Relaxed surfaces of YCrTeO6 (P-31c)

Miller indices refer to the conventional cell with roughly a = 5.2 Å, c = 9.8 Å. A slab's termination, or an adsorbate's site, needn't be the most stable one. Unless it was free, the lattice is the bulk crystal's, which may come from another functional.

A (10-12) slab (8 Cr, 48 O, 8 Te and 8 Y atoms), relaxed in r2SCAN+U:
72
Lattice="5.1209 0 0 0 13.1642 0 0 0 27.51" pbc="T T F"
O 4.103 0.113 7.649
O 1.592 6.765 7.694
O 3.304 10.641 7.939
O 0.782 4.043 7.956
Cr 0.106 5.697 8.35
O 1.674 0.828 8.44
Te 2.686 12.324 8.419
O 4.183 7.533 8.525
Y 2.39 3.094 8.809
Y 5.039 9.536 8.942
O 0.96 11.63 8.903
O 3.439 5.101 9.034
Cr 0.035 0.218 9.308
Te 2.57 6.822 9.286
O 4.428 1.997 9.746
O 1.857 8.604 9.729
O 0.972 5.967 10.052
O 3.495 12.485 10.107
O 1.625 3.054 10.901
O 4.237 9.68 10.968
O 3.291 6.993 11.096
O 0.775 0.436 11.157
Te 0.014 2.182 11.51
Cr 2.558 8.774 11.557
O 4.253 3.874 11.813
O 1.598 10.505 11.881
Y 5.099 5.994 12.079
Y 2.543 12.592 12.209
O 3.553 1.471 12.357
O 0.893 8.088 12.392
Cr 2.582 3.187 12.628
Te 0.009 9.771 12.693
O 1.849 4.994 13.036
O 4.41 11.529 13.032
O 0.919 2.273 13.219
O 3.525 8.906 13.305
O 4.156 6.034 14.205
O 1.641 12.667 14.291
O 3.271 3.411 14.478
O 0.712 9.946 14.474
Te 2.552 5.169 14.817
Cr 5.1 11.753 14.882
O 1.667 6.852 15.118
O 4.129 0.305 15.153
Y 0.017 2.348 15.301
Y 2.582 8.946 15.431
O 0.962 4.435 15.629
O 3.429 11.066 15.697
Cr 0.003 6.166 15.953
Te 2.547 12.758 15.999
O 1.786 1.34 16.353
O 4.391 7.947 16.414
O 3.445 5.26 16.542
O 0.936 11.886 16.609
O 4.186 2.455 17.403
O 1.588 8.973 17.458
O 0.704 6.336 17.781
O 3.253 12.943 17.764
Cr 2.525 1.557 18.202
Te 5.112 8.118 18.224
O 4.242 9.839 18.476
O 1.601 3.31 18.607
Y 2.642 5.404 18.568
Y 0.17 11.846 18.701
O 3.499 7.407 18.985
O 0.886 0.948 19.07
Te 4.995 2.616 19.091
Cr 2.455 9.243 19.16
O 4.377 4.299 19.571
O 1.779 10.897 19.554
O 0.969 8.175 19.816
O 3.578 1.662 19.861

A (10-13) slab (16 Cr, 96 O, 16 Te and 16 Y atoms, net moment 1 μB), relaxed in r2SCAN+U with the first 56 atoms held:
144
Lattice="10.2417 0 0 -2.5604 16.4813 0 0 0 25.6036" pbc="T T F"
Y 0 5.741 10.827
Y 5.121 5.741 10.827
O -0.959 7.823 10.995
O 4.162 7.823 10.995
Cr 0 9.563 11.045
Cr 5.121 9.563 11.045
O 0.712 11.419 11.011
O 5.833 11.419 11.011
O 3.45 2.665 11.386
O 8.571 2.665 11.386
O -0.959 15.301 11.553
O 4.162 15.301 11.553
O 1.849 6.579 11.905
O 6.97 6.579 11.905
Te 2.56 8.37 11.918
Te 7.681 8.37 11.918
O 3.45 10.078 11.991
O 8.571 10.078 11.991
Y 2.56 12.192 12.136
Y 7.681 12.192 12.136
O 1.67 14.306 12.28
O 6.791 14.306 12.28
O 0.712 1.324 12.367
O 5.833 1.324 12.367
Te 2.56 16.014 12.354
Te 7.681 16.014 12.354
O 0.959 9.083 12.719
O 6.08 9.083 12.719
O 4.231 5.238 12.885
O 9.352 5.238 12.885
Cr 0 14.821 13.226
Cr 5.121 14.821 13.226
O 3.519 0.08 13.276
O 8.64 0.08 13.276
O -0.712 12.965 13.261
O 4.409 12.965 13.261
Y 2.56 2.161 13.444
Y 7.681 2.161 13.444
O 1.602 4.243 13.613
O 6.722 4.243 13.613
O 3.272 7.839 13.628
O 8.393 7.839 13.628
Cr 2.56 5.983 13.663
Cr 7.681 5.983 13.663
O -1.67 15.566 14.004
O 3.45 15.566 14.004
O 1.602 11.721 14.17
O 6.722 11.721 14.17
O 4.409 2.999 14.522
O 9.53 2.999 14.522
Te 0 4.79 14.535
Te 5.121 4.79 14.535
O 0.89 6.498 14.609
O 6.011 6.498 14.609
Y 0 8.612 14.753
Y 5.121 8.612 14.753
O -0.931 12.276 7.678
O 4.191 12.275 7.677
O 3.049 7.257 7.753
O 8.17 7.257 7.753
O 2.078 3.982 7.969
O 7.2 3.982 7.97
O 1.681 11.327 8.331
O 6.802 11.327 8.331
Cr 2.288 5.77 8.358
Cr 7.409 5.77 8.358
Y 2.697 9.233 8.417
Y 7.818 9.232 8.417
Cr 2.766 13.22 8.51
Cr 7.887 13.221 8.51
O -1.721 14.842 8.455
O 3.4 14.842 8.455
O 4.149 2.354 8.946
O 9.27 2.354 8.946
O 0.804 6.315 8.901
O 5.924 6.314 8.901
O -0.593 10.064 9.239
O 4.528 10.064 9.239
Te 0.103 11.924 9.226
Te 5.224 11.924 9.226
O 0.967 13.655 9.258
O 6.088 13.655 9.258
O 1.657 1.419 9.566
O 6.778 1.419 9.565
Te 2.593 3.138 9.646
Te 7.714 3.139 9.647
Y -0.115 15.781 9.584
Y 5.005 15.781 9.583
O 3.222 5.047 9.838
O 8.344 5.047 9.838
O -1.528 12.598 10.105
O 3.593 12.597 10.105
O 1.674 8.825 10.272
O 6.795 8.825 10.272
O 4.413 0.028 10.634
O 9.533 0.029 10.635
Cr -0.017 1.931 10.553
Cr 5.105 1.931 10.553
O 0.966 3.66 10.58
O 6.086 3.66 10.579
O -0.95 10.753 14.908
O 4.169 10.759 14.921
Te 0.043 12.429 14.992
Te 5.156 12.435 14.995
O 0.721 14.268 14.964
O 5.815 14.275 14.963
O 3.511 5.491 15.329
O 8.632 5.51 15.317
O 6.774 1.68 15.436
O 1.734 1.732 15.587
O -1.559 12.996 15.914
O 3.553 13.016 15.92
O 1.813 9.341 16.04
O 6.93 9.346 16.035
Cr 2.614 11.226 16.04
Cr 7.735 11.223 16.022
Y 2.619 15.048 15.956
Y 7.747 15.001 15.967
O 4.222 0.624 16.331
Cr 5.057 2.359 16.339
O 0.562 4.299 16.312
O 5.772 4.268 16.273
O 9.288 0.602 16.414
Cr 0.005 2.37 16.363
O 1.02 12.102 16.579
O 6.152 12.12 16.575
O -0.873 8.223 16.747
O 4.259 8.235 16.744
Te 7.568 1.163 17.053
Y 2.488 4.843 17.142
Y 7.643 4.908 17.132
O -0.898 15.896 17.125
O 4.387 15.91 17.198
Te 2.47 1.117 17.295
O 8.59 2.814 17.339
O 3.585 2.926 17.348
O 3.277 10.83 17.519
O 8.404 10.815 17.505
Te 2.694 8.644 17.639
Te 7.812 8.671 17.641
O 2.099 6.801 17.683
O 7.187 6.823 17.687
O 6.16 2.017 17.961
O 0.985 2.15 17.993

A (0001) slab (8 Cr, 48 O, 8 Te and 8 Y atoms), relaxed in r2SCAN+U:
72
Lattice="5.1209 0 0 0 8.8696 0 0 0 34.7552" pbc="T T F"
O 2.154 8.815 8.836
O 4.059 1.852 8.867
O 1.484 2.688 8.934
O 4.143 7.066 8.904
Y 0.032 0.058 8.962
O 1.58 6.099 8.991
O 4.425 4.504 9.05
Cr 2.541 1.531 10.006
Te 5.087 3.063 9.981
Te 2.594 7.28 9.994
Cr 0.028 5.878 10.089
O 0.742 1.431 10.927
O 3.502 8.79 10.899
O 0.925 7.539 10.974
O 3.509 2.847 11.139
O 0.749 4.36 11.201
O 3.426 6.069 11.207
Y 2.591 4.398 12.484
Y 5.093 0.033 12.559
O 1.88 0.04 13.845
O 4.149 1.606 13.885
O 1.645 2.789 13.867
O 4.411 4.47 13.894
O 1.603 6.023 13.857
O 4.239 7.25 13.876
Te 0.013 5.912 14.936
Cr 2.568 7.388 14.93
Te 2.549 1.48 14.952
Cr 5.114 2.961 14.957
O 3.27 0.039 16.005
O 0.944 1.562 16.01
O 3.433 2.82 16.019
O 0.723 4.476 16.015
O 3.531 6.026 16.009
O 0.902 7.251 16.003
Y 2.569 4.457 17.376
Y 5.112 8.847 17.379
O 4.248 1.615 18.737
O 1.617 2.872 18.745
O 4.15 7.279 18.746
O 1.837 8.828 18.74
O 4.411 4.396 18.75
O 1.659 6.054 18.753
Cr 2.567 1.473 19.799
Te 0.012 2.954 19.804
Cr 5.113 5.917 19.825
Te 2.548 7.393 19.819
O 0.915 1.646 20.889
O 3.532 2.829 20.87
O 0.681 4.395 20.91
O 3.442 6.055 20.88
O 0.957 7.281 20.898
O 3.27 8.834 20.861
Y 2.588 4.402 22.196
Y 5.09 0.037 22.271
O 4.255 7.236 23.548
O 1.811 0.075 23.554
O 4.173 1.587 23.616
O 1.818 3.004 23.828
O 1.635 5.765 23.781
O 4.18 4.514 23.856
Cr 0.02 2.903 24.749
Cr 2.533 7.426 24.666
Te 2.594 1.372 24.774
Te 5.087 6.024 24.761
O 3.256 8.8 25.705
O 1.077 1.747 25.821
Y 2.529 4.376 25.794
O 0.98 7.205 25.764
O 3.622 2.583 25.888
O 0.406 4.489 25.92
O 3.538 6.238 25.851

A (10-10) slab (8 Cr, 48 O, 8 Te and 8 Y atoms), relaxed in r2SCAN+U:
72
Lattice="5.1209 0 0 0 9.7276 0 0 0 34.5174" pbc="T T F"
O 3.521 1.425 7.83
O 1.6 3.438 7.83
Cr 0 2.432 7.905
O 0.949 1.288 9.035
O 4.171 3.576 9.035
Te 2.56 2.432 9.119
O 3.297 1.393 10.58
O 1.823 3.47 10.58
O 3.349 6.177 10.671
O 1.771 8.414 10.671
Y 0.088 0.022 10.792
Y 5.033 4.842 10.792
Te 2.56 7.296 11.954
Cr 2.56 2.432 12.096
O 0.958 6.219 12.16
O 4.162 8.373 12.16
O 0.903 1.375 12.278
O 4.217 3.489 12.278
O 3.437 6.255 13.395
O 1.684 8.337 13.395
O 3.533 1.36 13.465
O 1.588 3.504 13.465
Cr 0 7.296 13.54
Te 0 2.432 13.625
O 0.72 1.359 15.03
O 4.401 3.505 15.03
Y 2.563 4.913 15.013
Y 2.558 9.679 15.013
O 0.697 6.223 15.071
O 4.424 8.368 15.071
Cr 0 2.432 16.547
Te 0 7.296 16.517
O 3.514 6.234 16.608
O 1.607 8.358 16.608
O 3.448 1.361 16.666
O 1.673 3.502 16.666
O 0.953 1.37 17.91
O 4.168 3.494 17.91
O 0.888 6.225 17.852
O 4.233 8.366 17.852
Te 2.56 2.432 18.001
Cr 2.56 7.296 17.971
O 3.257 1.36 19.446
O 1.864 3.504 19.446
Y 0.002 0.049 19.504
Y 5.119 4.815 19.504
O 3.28 6.223 19.487
O 1.84 8.369 19.487
Te 2.56 7.296 20.892
Cr 2.56 2.432 20.978
O 0.877 1.391 21.122
O 4.244 3.473 21.122
O 0.972 6.224 21.052
O 4.148 8.368 21.052
O 3.464 6.239 22.239
O 1.657 8.353 22.239
O 3.519 1.355 22.358
O 1.602 3.509 22.358
Cr 0 7.296 22.421
Te 0 2.432 22.563
Y 2.648 4.885 23.725
Y 2.473 9.706 23.725
O 0.789 1.313 23.847
O 4.332 3.55 23.847
O 0.737 6.257 23.937
O 4.384 8.334 23.937
Te 0 7.296 25.398
O 3.51 6.152 25.482
O 1.611 8.439 25.482
Cr 2.56 7.296 26.613
O 0.96 6.289 26.687
O 4.16 8.302 26.687
